Relaxed structures: Ca3Au on amorphous HfO2

The learned potential PET-MAD made the oxide and the electrode by melting and quenching. DFT then relaxed the atoms toward forces of 0.1 eV/Å.

A periodic stack of oxide and electrode (Au8Ca25Hf42O84), relaxed in r2SCAN:
159
Lattice="10.5 0 0 0 10.5 0 0 0 25.3931" pbc="T T T"
O 8.945 3.216 0.077
Hf 4.191 6.135 0.293
Hf 5.599 0.459 0.359
O 1.326 2.48 0.934
O 7.291 9.568 0.864
Hf 7.181 7.363 0.992
O 0.444 7.965 1.151
O 0.701 4.941 1.527
O 3.584 4.627 1.609
O 5.786 6.098 1.649
O 9.249 0.971 1.726
O 2.111 10.346 1.727
O 3.333 7.277 1.806
O 4.849 9.762 1.76
O 6.218 1.477 2.095
Hf 0.158 9.838 2.056
O 8.821 6.788 2.245
Hf 2.121 3.597 2.438
Hf 0.285 6.548 2.609
O 6.78 8.025 2.941
Hf 3.361 9.072 2.868
Hf 7.035 10.01 2.927
Hf 4.36 5.92 3.236
O 9.061 9.222 3.244
Hf 9.303 2.202 3.39
O 3.115 2.098 3.451
O 1.331 8.175 3.537
Hf 5.111 2.064 3.677
O 0.212 0.586 3.782
O 0.568 3.265 3.802
O 5.366 4.095 3.784
O 2.463 5.188 3.877
O 8.222 3.737 4.123
O 5.411 0.109 4.221
O 7.988 0.954 4.194
O 4.344 7.816 4.186
Hf 8.305 7.472 4.259
O 9.86 5.996 4.397
O 2.63 10.095 4.69
Hf 1.628 1.431 5.057
O 6.762 6.365 5.233
O 7.475 9.171 5.176
Hf 9.301 10.349 5.423
Hf 9.881 4.242 5.529
Hf 6.579 4.274 5.485
O 10.028 2.124 5.634
O 9.977 8.398 5.554
Hf 1.512 8.612 5.576
O 5.864 2.276 5.658
Hf 2.889 4.918 5.856
O 2.733 2.844 6.036
Hf 4.939 7.127 6.022
Hf 6.256 0.101 6.105
O 2.743 7.052 6.324
O 0.784 10.463 6.399
O 0.928 4.982 6.53
O 8.236 4.171 6.699
O 4.901 4.981 6.797
O 5.199 9.053 6.787
O 8.114 0.438 6.946
Ca 4.038 2.515 7.852
Ca 8.216 2.322 8.155
Ca 1.273 6.361 8.293
Ca 0.604 10.256 8.666
Ca 4.78 9.409 9.028
Ca 5.215 5.383 9.265
Au 2.575 4.464 10.226
Ca 8.31 7.698 10.382
Ca 10.162 4.233 11.123
Au 5.524 7.489 11.22
Ca 2.315 1.653 11.288
Ca 5.964 2.307 11.514
Ca 2.458 7.535 11.579
Ca 9.153 0.321 12.237
Ca 6.734 5.808 13.455
Ca 5.253 9.397 13.471
Ca 3.01 4.634 13.596
Au 3.976 1.737 13.699
Ca 10.217 7.286 14.401
Ca 9.911 3.236 14.736
Au 2.75 7.553 14.687
Ca 1.803 10.477 14.688
Au 7.236 8.099 15.318
Ca 5.892 2.094 15.822
Au 3.132 3.27 16.39
Ca 9.005 10.221 16.479
Au 0.763 1.862 17.025
Au 1.217 8.896 17.182
Ca 1.95 5.98 17.348
Ca 4.778 8.248 17.381
Ca 7.14 6.104 17.485
Ca 3.132 0.588 17.977
O 5.316 1.424 18.022
Ca 8.962 3.278 18.368
O 8.6 0.422 18.644
Hf 4.837 3.29 18.794
O 0.37 5.136 18.857
O 8.152 7.419 18.987
O 5.856 9.389 19.039
O 5.528 6.802 19.139
O 3.188 4.863 19.191
Hf 1.584 3.526 19.336
Hf 10.495 0.365 19.401
Hf 6.727 0.629 19.376
O 6.96 2.704 19.399
O 3.322 2.278 19.754
O 10.346 2.411 19.946
Hf 9.734 6.548 19.876
O 2.06 0 19.997
O 8.47 4.91 20.08
Hf 6.732 8.041 20.312
O 10.331 8.741 20.25
O 5.449 4.436 20.382
Hf 4.208 6.048 20.55
Hf 1.838 8.596 20.78
O 5.458 0.989 21.066
Hf 7.181 3.852 21.127
O 7.505 9.961 21.152
Hf 3.472 0.847 21.274
O 1.398 3.707 21.419
O 10.337 0.49 21.52
O 2.575 6.839 21.481
O 0.063 6.234 21.687
O 8.34 7.454 21.655
O 5.329 7.458 21.781
O 3.496 9.415 21.785
O 8.282 2.324 21.989
Hf 10.335 2.467 22.04
Hf 9.404 9.23 22.204
O 3.73 4.742 22.291
Hf 1.73 5.367 22.649
O 0.923 8.782 22.625
Hf 6.816 0.885 22.713
O 7.503 4.962 22.8
O 5.92 2.856 22.879
O 2.929 1.649 22.971
O 10.055 4.226 23.21
Hf 9.113 6.221 23.247
Hf 4.348 8.432 23.415
O 8.527 0.06 23.505
Hf 4.035 3.307 23.643
O 5.513 10.16 23.765
O 9.449 8.091 23.966
O 0.324 1.901 24.055
O 2.97 6.988 24.178
O 2.257 4.109 24.304
O 0.53 6.118 24.334
Hf 7.165 3.982 24.513
O 2.752 9.521 24.519
Hf 1.034 8.171 24.582
O 7.063 1.689 24.782
O 5.246 4.462 24.871
O 5.509 7.553 24.905
Hf 2.087 0.848 25.116
Hf 9.129 1.151 25.112
Hf 0.364 3.968 25.122
O 7.97 5.831 25.088
O 3.993 1.653 25.334
O 0.219 10.213 25.358

A periodic stack of oxide and electrode (Au8Ca25Hf42O84), relaxed in r2SCAN:
159
Lattice="10.5 0 0 0 10.5 0 0 0 25.5058" pbc="T T T"
O 6.548 8.699 0.023
Hf 7.324 0.022 0.139
O 0.698 0.728 0.169
Hf 5.207 2.838 0.191
O 9.229 7.813 0.262
O 4.531 0.894 0.397
O 7.069 1.954 0.575
Hf 2.313 7.091 0.715
O 0.843 5.551 0.8
O 3.638 8.712 0.873
O 8.794 10.225 1.546
O 9.499 3.12 1.577
O 6.909 6.632 1.61
Hf 5.358 8.018 1.622
O 6.025 4.038 1.691
O 3.944 6.34 1.71
O 3.886 2.857 1.771
Hf 10.377 1.212 1.915
O 2.402 0.207 2.036
O 1.228 8.056 2.126
O 5.987 9.957 2.174
Hf 9.714 8.3 2.282
Hf 7.524 2.896 2.458
Hf 0.015 4.661 2.537
Hf 4.247 0.932 2.634
O 9.335 6.298 2.575
Hf 4.223 4.62 2.739
O 2.079 4.719 3.005
O 6.148 1.681 3.346
O 0.106 10.21 3.266
O 8.695 1.453 3.501
O 0.637 2.41 3.486
Hf 7.329 6.333 3.592
O 8.153 8.415 3.647
O 8.203 4.332 3.731
O 5.628 7.691 3.657
Hf 1.93 9.29 3.686
Hf 7.325 10.37 3.735
O 5.677 5.117 4.091
O 3.847 9.945 4.109
O 3.278 1.887 4.213
O 0.154 7.903 4.376
Hf 2.123 3.546 4.697
O 0.186 4.867 4.706
O 2.782 7.732 4.852
Hf 10.356 1.14 4.997
O 6.246 9.978 5.335
Hf 1.28 6.473 5.432
Hf 4.755 8.44 5.394
O 8.902 10.221 5.429
O 8.215 6.446 5.457
O 1.454 10.302 5.464
Hf 8.628 4.285 5.83
Hf 9.134 8.214 5.809
Hf 4.75 4.665 5.881
O 2.638 5.075 6.013
Hf 3.222 0.993 6.055
O 1.374 2.203 6.126
O 9.189 2.381 6.216
O 5.066 6.68 6.367
O 6.792 4.24 6.467
O 4.139 2.736 6.661
O 0.329 7.462 6.873
O 3.856 9.671 6.884
Ca 7.49 0.741 7.005
Ca 1.545 9.242 7.643
Ca 6.672 6.077 7.994
Ca 0.261 2.582 8.084
Au 7.826 8.678 8.25
Ca 10.132 6.484 8.88
Ca 3.992 2.824 9.046
Ca 4.714 9.404 9.02
Au 2.203 7.742 10.065
Ca 7.375 3.045 10.907
Ca 8.088 8.96 11.085
Ca 1.32 10.487 11.101
Au 8.181 5.968 11.31
Ca 4.846 6.052 11.418
Au 4.553 3.101 12.087
Ca 0.56 6.289 12.562
Au 2.984 8.316 12.61
Ca 4.792 0.182 12.898
Au 8.626 4.013 13.473
Ca 8.906 1.066 13.816
Ca 2.163 2.867 14.105
Ca 7.995 6.758 14.442
Ca 5.827 3.198 14.905
Ca 3.569 6.718 15.01
Ca 1.431 9.523 15.036
Au 0.513 6.494 15.747
Au 3.822 0.953 15.789
Ca 6.354 9.972 16.298
Ca 9.278 3.598 16.371
Ca 9.184 7.606 17.945
Ca 1.822 4.777 17.982
Ca 5.922 6.098 18.061
Hf 3.781 1.634 18.43
O 6.997 10.04 18.478
O 9.279 2.704 18.604
O 2.102 2.634 18.807
Ca 2.509 8.731 18.776
O 5.573 2.289 18.995
Hf 7.579 1.528 19.15
O 3.974 10.384 19.321
O 0.882 0.132 19.406
O 4.678 7.746 19.399
O 2.179 6.327 19.544
O 7.697 6.527 19.512
Hf 8.804 4.646 19.595
O 4.812 4.88 19.569
Hf 0.431 2.089 19.807
O 0.27 4.381 19.873
Hf 5.663 9.504 19.854
O 9.891 7.807 20.228
O 7.476 3.341 20.332
O 9.136 0.899 20.576
Hf 3.86 6.316 20.642
O 6.532 0.636 20.789
Hf 5.379 3.39 20.866
Hf 0.098 9.637 20.952
Hf 0.798 6.168 21.053
O 1.845 8.535 21.079
O 3.818 2.204 21.212
Hf 8.105 7.352 21.374
O 6.346 8.463 21.504
O 8.945 5.439 21.611
O 0.965 2.008 21.757
O 3.831 4.598 21.917
O 6.278 5.218 22.092
O 8.85 9.229 22.066
Hf 7.734 0.888 22.385
O 1.261 4.658 22.386
O 4.28 7.207 22.476
O 6.498 2.577 22.624
Hf 2.627 2.962 22.621
O 0.612 9.982 22.93
O 9.019 2.403 23.027
Hf 7.844 4.12 22.953
O 0.269 7.129 22.97
Hf 2.341 7.998 23.004
O 7.836 7.501 23.501
Hf 5.63 8.567 23.524
Hf 4.8 5.346 23.573
O 6.49 10.441 23.681
Hf 0.257 1.435 23.767
O 3.789 9.333 23.8
O 2.437 1.287 23.861
Hf 9.794 8.685 23.977
O 8.948 0.121 24.326
O 3.982 3.619 24.301
Hf 0.591 5.15 24.251
O 2.563 6.249 24.341
O 0.863 3.24 24.417
O 9.028 5.159 24.408
O 6.546 4.553 24.582
O 5.475 6.843 24.743
O 1.417 8.594 24.913
Hf 7.569 6.451 25.214
Hf 2.725 10.419 25.36

A periodic stack of oxide and electrode (Au8Ca25Hf42O84), relaxed in r2SCAN:
159
Lattice="10.5 0 0 0 10.5 0 0 0 24.799" pbc="T T T"
Hf 1.206 4.892 0.047
O 1.228 1.04 0.054
O 7.817 3.393 0.547
O 9.999 5.944 0.854
O 2.08 6.64 0.946
Hf 6.346 9.644 0.932
O 0.01 3.551 1.016
O 5.186 3.132 1.222
O 7.496 5.9 1.151
O 4.747 6.482 1.326
O 2.734 4.181 1.351
Hf 1.071 8.577 1.362
Hf 10.438 1.564 1.459
O 4.851 0.568 1.595
Hf 6.787 2.006 1.65
O 7.809 8.256 1.563
O 10.061 10.044 1.601
O 2.48 9.998 1.821
Hf 8.88 4.555 1.933
Hf 3.499 2.393 2.396
O 7.444 0.144 2.46
O 5.437 8.67 2.521
Hf 6.42 6.832 2.605
O 8.749 2.451 2.669
Hf 3.278 5.769 2.672
O 1.398 1.84 2.794
O 2.776 7.802 3.139
O 0.046 8.043 3.084
Hf 8.875 9.325 3.132
Hf 3.83 9.561 3.339
O 4.183 4.07 3.407
O 7.264 5.086 3.513
O 6.292 2.307 3.696
O 9.755 4.875 3.815
O 3.72 1.037 3.984
O 4.933 6.374 4.149
O 1.843 5.665 4.199
O 7.808 7.791 4.175
O 9.775 0.267 4.252
Hf 1.181 1.075 4.727
Hf 8.334 1.898 4.664
Hf 1.356 7.656 4.698
Hf 5.71 4.174 4.77
O 1.933 9.674 4.818
O 2.167 2.913 5.01
Hf 8.56 5.984 5.081
O 4.851 9.552 5.209
Hf 5.383 1.141 5.27
Hf 0.695 4.277 5.265
O 7.302 0.372 5.412
O 10.171 2.42 5.514
O 10.22 7.123 5.718
O 7.195 3.123 5.867
O 6.732 5.915 6.052
Ca 6.91 8.822 6.148
Hf 4.483 6.602 6.165
O 2.713 7.454 6.271
O 4.359 4.649 6.392
O 9.406 4.842 6.551
Hf 3.27 2.917 6.774
Ca 3.165 9.729 6.925
O 4.551 1.271 7.101
O 1.516 4.319 7.084
Ca 7.444 4.489 7.787
Ca 0.297 6.167 7.919
Ca 0.13 2.517 8
Ca 5.301 1.117 9.342
Au 2.501 2.097 9.65
Ca 5.809 7.613 9.676
Ca 9.056 9.126 10.073
Au 8.546 6.176 10.19
Au 0.192 4.252 10.539
Ca 3.34 4.814 10.473
Ca 2.282 9.75 10.828
Ca 8.726 2.177 11.662
Au 4.998 9.475 11.812
Ca 6.824 5.208 12.565
Ca 1.807 2.724 12.659
Ca 0.039 6.386 12.695
Ca 5.077 1.472 13.53
Au 4.195 4.348 13.525
Ca 7.274 9.015 13.573
Ca 3.699 7.269 13.915
Ca 0.131 10.242 14.101
Au 7.874 1.225 14.853
Au 2.644 0.959 15.294
Ca 9.88 3.528 15.526
Au 1.069 6.006 15.732
Ca 2.986 3.825 16.324
Ca 6.401 3.676 16.407
Ca 8.736 7.021 16.674
Ca 1.983 8.693 16.901
Ca 5.27 10.402 17.001
Ca 8.99 0.193 17.564
O 4.774 4.735 17.741
O 3.961 8.669 18.196
O 6.666 6.926 18.304
Hf 4.601 6.646 18.526
O 0.659 10.217 18.521
O 1.105 7.329 18.575
O 8.886 8.582 18.602
O 7.075 3.253 18.695
O 2.351 3.429 18.727
Hf 1.125 5.279 18.722
O 6.871 0.009 18.886
Hf 1.005 1.64 19.203
Hf 7.609 5.158 19.208
O 9.582 5.606 19.326
O 9.363 1.542 19.46
Hf 4.316 3.72 19.499
O 3.038 0.767 19.622
O 3.139 5.865 19.746
Hf 0.123 8.547 19.659
Hf 7.185 8.483 19.68
Hf 7.346 1.715 19.965
Hf 3.549 9.404 20.061
O 5.623 5.234 20.179
O 5.247 2.132 20.344
O 5.234 8.101 20.432
O 0.956 4.867 20.726
O 1.752 9.111 20.749
O 7.713 6.782 20.774
O 1.365 2.016 21.113
O 7.974 4.242 21.179
O 3.558 3.738 21.447
O 10.302 7.623 21.468
O 7.378 9.535 21.475
Hf 3.495 1.6 21.597
Hf 9.725 5.553 21.598
O 4.54 10.245 21.61
Hf 2.507 5.496 21.846
O 7.688 1.611 22.041
Hf 6.462 5.528 22.062
O 2.878 7.481 22.406
Hf 5.709 8.848 22.445
O 10.204 10.346 22.42
O 9.91 3.64 22.747
Hf 1.131 8.832 22.74
O 2.274 0.302 22.78
Hf 0.625 1.857 23.035
Hf 8.355 0.029 23.143
O 0.814 5.828 23.058
O 5.437 6.939 23.061
O 6.058 3.972 23.227
O 8.261 5.834 23.215
Hf 8.055 3.188 23.333
O 4.312 1.679 23.486
O 1.977 3.272 23.662
O 3.358 5.338 23.783
O 7.379 8.815 23.911
O 9.334 1.587 24.141
O 4.781 9.187 24.329
Hf 4.087 3.453 24.389
Hf 3.699 7.246 24.415
O 10.299 8.307 24.402
O 2.294 8.823 24.458
O 7.004 0.791 24.709
Hf 8.629 7.139 24.739
Hf 3.224 0.371 24.751

A periodic stack of oxide and electrode (Au8Ca25Hf42O84), relaxed in r2SCAN:
159
Lattice="10.5 0 0 0 10.5 0 0 0 25.4224" pbc="T T T"
O 9.853 0.083 0.144
Hf 5.555 4.477 0.142
O 9.242 8.127 0.111
O 5.161 0.517 0.341
Hf 3.508 7.105 0.342
Hf 7.523 7.003 0.63
O 1.485 1.359 0.67
Hf 3.458 1.814 0.654
O 9.009 2.624 0.966
O 9.271 5.809 0.997
O 7.469 10.149 1.031
O 1.776 6.302 1.213
O 5.512 7.7 1.17
O 3.24 8.976 1.247
Hf 7.112 1.716 1.484
O 4.177 5.492 1.515
O 6.836 5.229 1.703
O 5.311 2.875 1.766
Hf 5.243 9.624 1.82
O 0.873 9.409 1.938
Hf 9.325 9.372 2.018
O 2.697 3.13 2.145
Hf 8.942 4.303 2.243
O 3.631 0.751 2.473
O 7.91 7.883 2.493
Hf 2.39 5.043 2.759
O 6.146 0.575 3.049
O 0.295 3.978 2.996
O 8.95 0.418 3.113
O 7.71 2.858 3.051
Hf 5.404 5.313 3.286
Hf 2.349 9.899 3.257
Hf 4.179 2.611 3.566
O 4.52 9.162 3.736
O 8.26 5.185 4.068
O 3.583 6.122 4.128
O 9.781 8.596 4.058
O 1.369 0.875 4.161
Hf 7.972 7.264 4.398
Hf 0.74 2.745 4.496
O 1.102 6.2 4.481
O 5.69 3.744 4.559
O 6.007 6.874 4.644
O 2.674 3.583 4.755
O 2.289 8.678 4.936
Hf 5.744 10.498 5.011
Hf 9.011 0.071 5.061
Hf 7.615 3.172 5.071
O 4.331 1.353 5.241
O 9.499 2.106 5.171
Hf 4.241 7.759 5.311
O 7.484 9.162 5.256
Hf 0.513 7.871 5.532
O 7.241 1.232 5.588
Hf 2.302 5.32 5.948
O 9.062 6.939 6.121
O 0.605 4.004 6.194
O 4.999 9.239 6.468
O 10.143 9.6 6.528
O 8.143 3.974 6.829
O 3.745 6.5 6.78
Hf 9.681 5.218 7.031
Ca 3.385 2.309 7.05
O 0.987 6.534 7.076
Ca 8.13 8.332 7.811
Ca 0.317 0.004 8.506
Ca 4.768 5.576 8.575
Ca 4.814 9.945 8.662
Ca 7.877 3.035 9.017
Ca 1.293 6.666 9.41
Au 5.029 2.558 9.475
Au 8.936 5.914 9.597
Au 7.922 0.065 9.91
Ca 2.657 3.486 10.975
Au 5.803 8.601 11.152
Au 10.203 4.44 11.517
Ca 6.628 5.547 11.631
Au 3.746 6.534 11.567
Ca 8.908 8.341 11.722
Ca 2.622 9.378 11.742
Ca 5.961 1.166 12.02
Ca 9.976 1.348 12.01
Ca 1.4 6.283 13.379
Au 0.306 9.381 13.95
Ca 8.889 4.083 14.199
Ca 5.357 8.245 14.157
Ca 4.576 4.374 14.422
Ca 2.015 1.171 14.824
Au 6.866 5.952 15.318
Ca 8.78 0.594 15.74
Ca 9.333 7.435 15.755
Ca 2.429 8.252 17.101
Ca 1.792 4.39 17.166
Ca 4.339 0.989 17.587
Ca 6.129 4.199 17.835
O 9.255 1.124 17.92
Ca 6.129 7.73 17.866
O 6.08 1.964 18.618
O 0.714 8.816 18.619
Hf 0.336 0.239 18.855
O 1.935 5.716 19.093
O 3.94 7.884 19.058
O 7.969 3.834 19.238
Hf 7.896 1.874 19.314
O 6.139 5.964 19.427
O 4.346 3.948 19.472
O 6.409 9.181 19.59
Hf 0.384 7.052 19.675
O 8.848 7.452 19.84
O 4.135 0.55 19.893
Hf 4.027 5.928 19.878
O 8.95 0.128 20.231
Hf 7.976 5.522 20.405
Hf 1.335 3.959 20.494
Hf 4.559 9.185 20.521
Hf 4.843 2.34 20.626
O 10.131 5.27 20.56
O 1.079 0.438 20.806
Hf 7.781 8.813 20.983
O 6.887 1.814 21.135
O 10.277 2.712 21.08
O 2.821 2.699 21.343
O 1.219 7.681 21.282
O 2.812 5.334 21.473
O 4.435 7.136 21.57
O 7.279 6.947 21.777
Hf 9.911 0.834 21.905
O 7.967 4.273 22.09
O 5.955 9.158 22.128
O 3.17 9.427 22.091
Hf 2.438 0.89 22.405
O 5.209 3.615 22.372
O 4.53 1.152 22.511
Hf 2.574 7.358 22.636
O 8.877 9.594 22.562
Hf 9.947 4.267 22.715
Hf 6.937 2.666 23.009
Hf 3.112 4.089 23.164
Hf 5.871 7.033 23.229
O 9.917 6.179 23.258
O 9.142 2.189 23.382
O 0.686 0.309 23.475
O 1.728 2.6 23.598
Hf 5.027 10.172 23.745
O 6.906 0.638 23.782
O 2.106 5.762 23.962
O 4.234 8.167 24.068
O 4.522 5.692 24.171
O 3.075 0.273 24.454
O 1.56 8.062 24.483
O 6.855 8.37 24.452
Hf 8.276 9.789 24.471
O 6.915 5.778 24.563
O 0.036 4.184 24.748
O 3.949 3.324 24.902
Hf 10.495 2.18 25.015
O 6.752 2.95 25.041
Hf 0.257 6.289 25.011
Hf 1.393 9.881 25.334

A periodic stack of oxide and electrode (Au8Ca25Hf42O84), relaxed in r2SCAN:
159
Lattice="10.5 0 0 0 10.5 0 0 0 25.4555" pbc="T T T"
Hf 4.753 10.416 0.105
Hf 5.845 4.087 0.247
Hf 0.015 9.041 0.189
Hf 1.227 1.527 0.397
Hf 7.795 1.298 0.779
O 9.61 2.329 0.932
O 7.839 5.133 0.855
O 1.451 7.888 1.14
O 0.061 4.677 1.167
O 5.891 2.266 1.313
O 9.04 10.209 1.261
O 1.148 10.284 1.418
O 9.527 7.688 1.593
O 6.529 10.307 1.722
O 2.308 5.567 1.803
O 3.941 9.612 1.755
O 7.017 7.296 1.99
O 5.594 4.73 2.228
O 1.376 2.388 2.283
Hf 0.525 6.395 2.27
Hf 8.118 8.929 2.488
Hf 2.213 9.079 2.661
Hf 10.036 3.401 2.803
O 7.929 3.372 3.049
O 3.921 1.397 3.054
Hf 7.388 5.438 3.066
Hf 5.311 2.971 3.237
O 9.504 5.385 3.355
Hf 5.142 10.243 3.388
O 1.229 7.546 3.828
O 1.512 0.002 4.017
O 6.714 9.094 4.028
O 6.301 1.406 4.108
O 9.51 1.784 4.068
Hf 2.265 2.036 4.052
O 3.858 8.718 4.055
O 9.416 9.051 4.212
O 1.005 3.737 4.368
O 3.841 3.29 4.714
O 6.364 4.18 4.729
O 7.645 6.628 4.854
Hf 10.256 0.277 5.116
Hf 7.726 2.468 5.098
Hf 0.597 7.683 5.725
Hf 7.808 8.734 5.653
O 8.225 0.297 5.937
O 1.207 1.676 5.934
Hf 4.332 8.088 5.874
O 9.153 3.705 6.065
Hf 8.697 5.679 6.293
Hf 0.821 3.702 6.372
Hf 4.808 4.106 6.377
O 0.393 5.757 6.465
O 2.413 7.795 6.462
O 4.619 6.117 6.64
O 0.369 9.531 6.614
O 6.404 2.621 6.715
O 9.157 7.636 6.78
O 6.183 8.504 6.75
O 2.679 4.037 7.118
Ca 5.962 0.422 7.163
Ca 2.335 10.439 7.297
Ca 2.579 6.152 8.036
Ca 6.136 6.855 8.446
Ca 9.83 9.032 8.745
Ca 6.974 3.171 8.878
Ca 2.988 3.04 9.414
Au 7.638 0.294 9.775
Au 1.926 0.263 10.199
Ca 9.455 5.6 10.617
Ca 4.941 10.215 10.64
Au 7.692 8.036 10.685
Ca 9.958 1.68 10.888
Ca 2.129 8.019 11.386
Ca 5.538 6.499 12.335
Au 7.384 0.498 12.668
Ca 1.922 4.348 13.2
Au 4.45 9.177 13.247
Ca 2.178 0.655 13.336
Ca 9.148 8.361 13.359
Ca 5.362 2.679 13.465
Ca 8.846 2.485 14.296
Ca 2.959 7.69 15.194
Au 4.04 4.869 15.285
Au 0.881 2.498 15.513
Ca 6.501 9.838 15.455
Ca 6.802 5.717 15.938
Ca 0.129 5.371 16.277
Ca 0.158 10.241 16.293
Au 8.743 7.97 16.445
Ca 3.316 2.329 17.013
O 6.797 5.603 18.159
Ca 4.177 5.833 18.445
O 0.754 5.951 18.367
Ca 9.271 2.007 18.506
Hf 0.591 7.934 18.52
O 0.234 10.03 18.824
Hf 7.302 7.436 19.049
O 6.985 2.104 19.169
O 2.791 1.856 19.252
O 9.155 4.105 19.317
O 5.321 7.589 19.319
O 2.386 8.4 19.393
O 4.956 4.034 19.599
Hf 7.062 4.145 19.588
O 9.363 7.822 19.577
O 7.359 9.616 19.691
O 4.406 10.258 19.702
Hf 2.244 10.425 19.797
Hf 0.372 4.865 20.004
O 2.587 5.162 20.225
Hf 6.073 0.746 20.288
Hf 9.275 9.765 20.445
Hf 3.429 3.202 20.585
O 9.468 1.288 20.66
O 7.294 6.037 20.66
Hf 4.233 8.495 20.743
O 0.997 3.175 20.942
O 0.742 10.225 21.419
O 4.85 1.999 21.513
O 7.274 3.646 21.585
O 0.449 6.121 21.605
O 7.228 0.531 21.949
Hf 0.262 1.772 22.14
O 4.682 6.288 22.059
O 8.874 8.703 22.119
Hf 2.552 5.887 22.193
O 2.874 7.928 22.239
O 5.401 9.09 22.24
Hf 6.56 5.433 22.45
O 3.107 3.975 22.524
O 2.335 1.364 22.64
Hf 2.038 9.716 22.981
Hf 7.164 2.246 23.12
Hf 9.823 6.993 23.142
O 9.334 2.688 23.239
O 6.764 7.301 23.268
Hf 7.265 9.365 23.255
O 5.716 3.79 23.54
Hf 3.836 2.42 23.657
O 8.347 5.499 23.729
Hf 4.62 7.585 23.795
O 0.711 8.276 23.788
O 5.449 1.24 24.097
O 3.011 6.259 24.197
O 0.539 0.269 24.339
O 0.321 5.64 24.305
O 7.842 0.485 24.434
O 3.547 9.289 24.368
O 8.753 8.2 24.624
O 1.105 3.218 24.712
Hf 9.518 4.035 24.905
O 7.566 3.024 25.014
O 5.563 6.077 25.041
O 5.996 8.83 24.958
O 3.146 1.246 25.299
O 3.815 3.774 25.318
Hf 2.121 4.941 25.442
Hf 7.357 6.901 25.434

A periodic stack of oxide and electrode (Au8Ca25Hf42O84), relaxed in r2SCAN:
159
Lattice="10.5 0 0 0 10.5 0 0 0 25.6635" pbc="T T T"
O 6.86 1.341 -0.002
O 9.58 10.488 0.019
Hf 2.811 1.935 0.143
Hf 8.739 6.065 0.173
O 3.855 3.736 0.371
Hf 6.156 3.156 0.585
O 0.286 5.572 0.582
Hf 5.566 10.49 0.781
O 8.33 4.038 0.914
Hf 5.71 6.946 0.857
O 1.449 8.307 0.92
O 4.244 8.803 0.978
O 6.973 8.891 0.958
O 3.779 6.277 1.294
O 9.382 7.782 1.346
O 1.982 0.62 1.409
Hf 10.387 3.615 1.419
O 4.778 1.757 1.66
Hf 0.171 9.857 1.714
O 1.93 3.251 1.925
O 7.468 6.296 1.858
O 10.137 1.83 2.174
O 5.663 4.269 2.324
Hf 3.612 4.574 2.426
Hf 0.552 7.029 2.449
O 7.294 2.336 2.747
Hf 7.77 8.315 2.759
O 8.8 10.033 2.827
O 9.776 4.896 2.938
O 5.73 10.171 2.882
O 5.662 7.564 2.985
Hf 7.625 4.356 3.12
Hf 4.041 8.878 3.137
Hf 2.033 1.562 3.27
O 1.693 5.481 3.542
O 0.748 0.008 3.615
Hf 5.509 1.661 3.728
O 2.156 7.976 3.66
O 3.464 0.205 3.903
Hf 9.102 1.346 3.879
O 3.603 2.85 3.894
O 4.268 5.505 4.162
O 9.835 7.3 4.198
O 8.829 3.314 4.615
O 7.353 5.712 4.612
O 0.764 2.436 4.65
Hf 0.219 4.367 4.747
O 7.378 8.382 4.823
O 7.316 1.061 4.977
O 5.839 3.306 5.069
Hf 2.675 6.52 5.146
O 4.235 8.273 5.133
Hf 0.479 9.036 5.052
Hf 5.697 6.801 5.192
O 9.666 0.233 5.54
Hf 4.04 3.742 5.857
O 2.004 4.626 5.918
Hf 8.638 6.848 5.896
Hf 4.053 0.036 6.05
O 1.91 9.997 6.145
Hf 7.738 9.989 6.125
O 9.752 5.234 6.311
O 1.4 7.389 6.376
Ca 7.503 3.092 6.519
O 4.316 5.855 6.519
O 3.391 1.863 6.668
O 9.375 8.547 6.68
Ca 0.945 1.416 6.813
O 5.809 9.966 6.756
O 6.84 6.979 6.914
Ca 0.9 5.369 7.919
Ca 2.319 8.611 8.146
Ca 6.1 8.656 8.562
Ca 4.824 5.373 8.775
Ca 9.54 9.143 8.927
Ca 3.959 2.034 8.962
Au 2.381 6.159 10.387
Ca 7.536 1.213 10.568
Au 7.655 8.649 11.168
Au 5.498 3.241 11.296
Ca 0.685 3.494 11.262
Ca 7.509 5.554 11.59
Ca 4.37 8.111 11.576
Ca 0.313 7.565 12.035
Ca 3.647 1.137 12.664
Ca 3.621 4.801 13.082
Ca 10.372 0.425 14.1
Au 1.594 2.826 14.063
Ca 7.294 8.866 14.145
Ca 6.839 2.52 14.217
Au 10.169 8.01 14.907
Ca 2.657 8.258 15.241
Ca 10.327 4.913 15.333
Au 8.146 0.828 16.212
Au 8.151 6.772 16.357
Ca 3.073 1.81 16.466
Au 0.1 2.203 16.727
Ca 5.745 5.247 16.819
Ca 5.961 9.59 17.419
Ca 9.459 9.446 18.196
Ca 8.368 3.183 18.593
O 2.951 1.628 18.745
O 6.668 4.836 18.913
O 7.325 8.541 18.961
O 9.911 7.392 19.11
Hf 8.004 6.593 19.151
Hf 1.14 2.454 19.287
O 5.298 10.295 19.48
O 1.522 4.313 19.757
O 9.843 1.973 20.023
O 9.23 5.069 20.092
Hf 4.147 1.21 20.293
Hf 0.481 6.28 20.392
O 4.484 3.329 20.57
O 6.608 6.657 20.731
Hf 6.614 9.301 20.704
O 8.702 9.949 20.677
O 2.864 9.982 20.836
Hf 6.115 4.576 20.87
O 2.68 6.271 20.906
O 7.595 3.187 21.061
O 2.108 2.124 21.212
O 0.957 8.105 21.286
Hf 8.608 1.36 21.518
Hf 2.788 4.257 21.477
O 6.563 0.731 21.599
Hf 3.03 8.136 21.62
O 5.039 8.344 21.783
Hf 9.024 4.607 22.125
Hf 9.686 8.678 22.057
O 0.728 4.911 22.182
O 0.101 0.276 22.437
O 4.148 1.114 22.422
O 4.64 5.268 22.356
Hf 2.196 0.503 22.513
O 7.591 8.515 22.503
O 7.19 5.226 22.641
O 9.514 2.741 22.869
Hf 6.296 7.039 22.918
O 8.25 0.566 23.511
O 2.682 3.776 23.532
O 2.634 8.936 23.459
Hf 5.836 1.1 23.586
O 9.734 8.426 23.968
O 9.45 5.287 24.069
Hf 10.112 1.297 24.224
O 5.585 3.063 24.178
Hf 0.933 4.829 24.223
O 1.654 1.045 24.362
Hf 4.318 4.893 24.356
O 6.073 9.748 24.403
O 2.405 6.153 24.509
O 4.779 7.064 24.5
Hf 8.078 9.298 24.746
O 7.409 7.221 24.804
O 4.208 0.787 25.045
O 0.467 3.04 25.216
Hf 2.902 7.953 25.247
O 6.031 5.147 25.534
